Relaxed surfaces of Rb2HgAsBr6 (Fm-3m)

Miller indices refer to the conventional cell with roughly a = 11.1 Å. A slab's termination, or an adsorbate's site, needn't be the most stable one. Unless it was free, the lattice is the bulk crystal's, which may come from another functional.

A (111) slab (4 As, 24 Br, 4 Hg and 8 Rb atoms), relaxed in r2SCAN with the first 18 atoms held:
40
Lattice="7.8383 0 0 0 13.5763 0 0 0 28.6998" pbc="T T F"
Rb 0 0 12.75
Br 3.919 0.092 12.685
Br 2.039 3.348 12.685
Br 5.799 3.348 12.685
Rb 3.919 6.788 12.75
Br 0 6.88 12.685
Br 1.88 10.136 12.685
Br 5.958 10.136 12.685
Hg 0 4.525 14.35
Hg 3.919 11.314 14.35
Rb 3.919 2.263 15.95
Rb 0 9.051 15.95
Br 0 2.171 16.015
Br 2.039 5.703 16.015
Br 5.799 5.703 16.015
Br 3.919 8.959 16.015
Br 1.88 12.491 16.015
Br 5.958 12.491 16.015
Hg 0 0.01 6.876
Br 2.08 1.22 9.473
Br 5.758 1.22 9.473
Br 3.919 4.413 9.512
Br 1.844 7.966 9.502
Br 5.994 7.966 9.502
Br 0 11.153 9.459
Rb 0 4.525 10.088
Rb 3.919 11.312 10.09
As 3.919 2.279 10.764
As 0 9.035 10.76
As 3.919 6.804 17.94
As 0 13.56 17.935
Rb 0 4.527 18.61
Rb 3.919 11.314 18.612
Br 1.839 1.043 19.227
Br 5.999 1.043 19.227
Br 3.919 4.686 19.24
Br 2.075 7.873 19.198
Br 5.764 7.873 19.198
Br 0 11.426 19.187
Hg 3.919 2.252 21.824

A (111) slab (2 As, 12 Br, 2 Hg and 4 Rb atoms), relaxed in r2SCAN with the first 10 atoms held:
20
Lattice="7.8383 0 0 -3.9191 6.7881 0 0 0 27.0998" pbc="T T F"
Rb 3.919 2.263 11.15
Br 0 2.355 11.085
Br -1.88 5.611 11.085
Br 1.88 5.611 11.085
Hg 0 0 12.75
Rb 0 4.525 14.35
Br 2.039 1.177 14.415
Br 5.799 1.177 14.415
Br 3.919 4.433 14.415
As 3.919 2.263 15.95
Br -1.846 3.46 7.889
Br 1.846 3.46 7.889
Br 0 6.657 7.889
Rb 0 0 8.497
As 0 4.525 9.15
Rb 0 0 17.149
Br 3.919 0.14 17.361
Br 2.081 3.324 17.361
Br 5.757 3.324 17.361
Hg 0 4.525 19.886

A (211) slab (5 As, 30 Br, 5 Hg and 10 Rb atoms), relaxed in r2SCAN with the first 14 atoms held:
50
Lattice="7.8383 0 0 0 19.1997 0 0 0 27.1216" pbc="T T F"
Br 1.88 17.535 12.383
Br 5.958 17.535 12.383
Br 2.039 8.065 12.475
Br 5.799 8.065 12.475
Br 0 14.465 13.469
Hg 3.919 0 13.561
Rb 3.919 4.8 13.561
As 3.919 9.6 13.561
Rb 3.919 14.4 13.561
Br 0 4.735 13.653
Br 2.039 11.135 14.646
Br 5.799 11.135 14.646
Br 1.88 1.665 14.738
Br 5.958 1.665 14.738
Br 2.118 1.307 8.048
Br 5.721 1.307 8.048
Hg 3.919 12.226 8.084
As 3.919 2.641 8.827
Br 0 8.74 9.085
Br 0 17.385 9.053
Rb 3.919 17.227 9.541
Rb 3.919 8.062 9.633
Br 2.067 4.91 10.224
Br 5.771 4.91 10.224
Br 1.858 14.349 10.236
Br 5.98 14.349 10.236
Hg 0 6.506 10.336
Br 3.919 1.74 11.107
As 0 15.809 11.122
Br 3.919 11.126 11.379
Rb 0 1.649 11.674
Rb 0 11.322 11.725
Rb 0 7.877 15.397
Rb 0 17.55 15.447
Br 3.919 8.074 15.743
As 0 3.391 15.999
Br 3.919 17.46 16.014
Hg 0 12.694 16.786
Br 1.858 4.85 16.886
Br 5.98 4.85 16.886
Br 2.067 14.289 16.897
Br 5.771 14.289 16.897
Rb 3.919 11.137 17.488
Rb 3.919 1.973 17.58
Br 0 10.46 18.036
Br 0 1.815 18.069
As 3.919 16.559 18.294
Hg 3.919 6.974 19.038
Br 2.118 17.893 19.073
Br 5.721 17.893 19.073

A (311) slab (8 As, 48 Br, 8 Hg and 16 Rb atoms), relaxed in r2SCAN with the first 30 atoms held:
80
Lattice="13.5763 0 0 4.5254 15.0091 0 0 0 29.269" pbc="T T F"
Br 10.228 2.973 12.162
Br 11.406 6.878 12.162
Br 12.491 10.478 12.162
Br 13.668 14.382 12.162
As 11.314 0.682 12.963
As 13.576 8.187 12.963
Rb 6.788 2.047 13.799
Br 13.484 1.991 13.765
Br 14.662 5.896 13.765
Br 15.747 9.496 13.765
Rb 9.051 9.551 13.799
Br 16.924 13.401 13.765
Br 7.873 5.813 13.901
Br 10.136 13.317 13.901
Hg 2.263 3.411 14.634
Hg 4.525 10.916 14.634
Br 10.228 1.009 15.368
Br 12.491 8.514 15.368
Br 3.44 0.926 15.504
Br 4.617 4.831 15.504
Rb 11.314 4.776 15.47
Br 5.703 8.431 15.504
Br 6.88 12.336 15.504
Rb 13.576 12.28 15.47
As 6.788 6.14 16.306
As 9.051 13.645 16.306
Br 7.873 3.849 17.107
Br 8.959 7.449 17.107
Br 10.136 11.354 17.107
Br 11.222 14.954 17.107
Hg 12.898 0.204 7.099
Br 10.708 4.946 8.729
Br 12.984 12.463 8.73
Br 2.177 1.621 8.774
Br 5.447 12.461 8.779
Br 3.273 5.06 8.887
Br 4.453 8.991 8.898
Rb 9.034 1.37 9.381
Rb 11.278 8.884 9.398
As 4.062 2.899 9.507
As 6.309 10.354 9.509
Br 12.366 0.365 10.546
Br 14.623 7.87 10.543
Br 5.745 0.396 10.583
Br 6.84 3.994 10.596
Br 8.019 7.9 10.601
Br 9.098 11.511 10.574
Hg 9.087 5.446 10.747
Hg 11.347 12.959 10.735
Rb 13.394 4.154 10.868
Rb 15.654 11.647 10.87
Br 3.366 3.058 11.851
Br 5.647 10.606 11.855
Rb 4.769 6.746 12.277
Rb 7.046 14.248 12.287
Rb 13.318 0.079 16.982
Rb 15.595 7.581 16.992
Br 1.141 3.72 17.414
Br 3.422 11.269 17.418
Rb 4.711 2.68 18.399
Rb 6.97 10.173 18.401
Hg 9.017 1.367 18.534
Hg 11.277 8.881 18.522
Br 11.266 2.816 18.695
Br 12.345 6.427 18.668
Br 5.742 6.456 18.726
Br 13.525 10.333 18.673
Br 14.619 13.931 18.686
Br 7.999 13.961 18.723
As 14.055 3.973 19.76
As 16.303 11.428 19.762
Rb 9.087 5.443 19.871
Rb 11.331 12.957 19.888
Br 2.336 5.336 20.371
Br 3.515 9.267 20.382
Br 1.341 1.866 20.49
Br 7.38 1.864 20.539
Br 9.656 9.381 20.54
Br 4.611 12.706 20.495
Hg 7.466 14.122 22.17

A (110) slab (3 As, 18 Br, 3 Hg and 6 Rb atoms), relaxed in r2SCAN:
30
Lattice="7.8383 0 0 0 11.085 0 0 0 27.498" pbc="T T F"
Br 2.055 0 7.897
Br 5.784 0 7.897
As 3.919 0 9.427
Hg 3.919 5.542 9.445
Br 3.919 2.687 9.623
Br 3.919 8.398 9.623
Rb 0 2.534 10.262
Rb 0 8.551 10.262
Br 1.957 0 11.839
Br 5.882 0 11.839
Br 1.859 5.542 11.847
Br 5.979 5.542 11.847
Hg 0 0 13.749
Rb 3.919 2.795 13.749
Br 0 2.91 13.749
As 0 5.542 13.749
Br 0 8.175 13.749
Rb 3.919 8.29 13.749
Br 1.957 0 15.659
Br 5.882 0 15.659
Br 1.859 5.542 15.651
Br 5.979 5.542 15.651
Rb 0 2.534 17.236
Rb 0 8.551 17.236
Br 3.919 2.687 17.875
Br 3.919 8.398 17.875
As 3.919 0 18.071
Hg 3.919 5.542 18.053
Br 2.055 0 19.601
Br 5.784 0 19.601
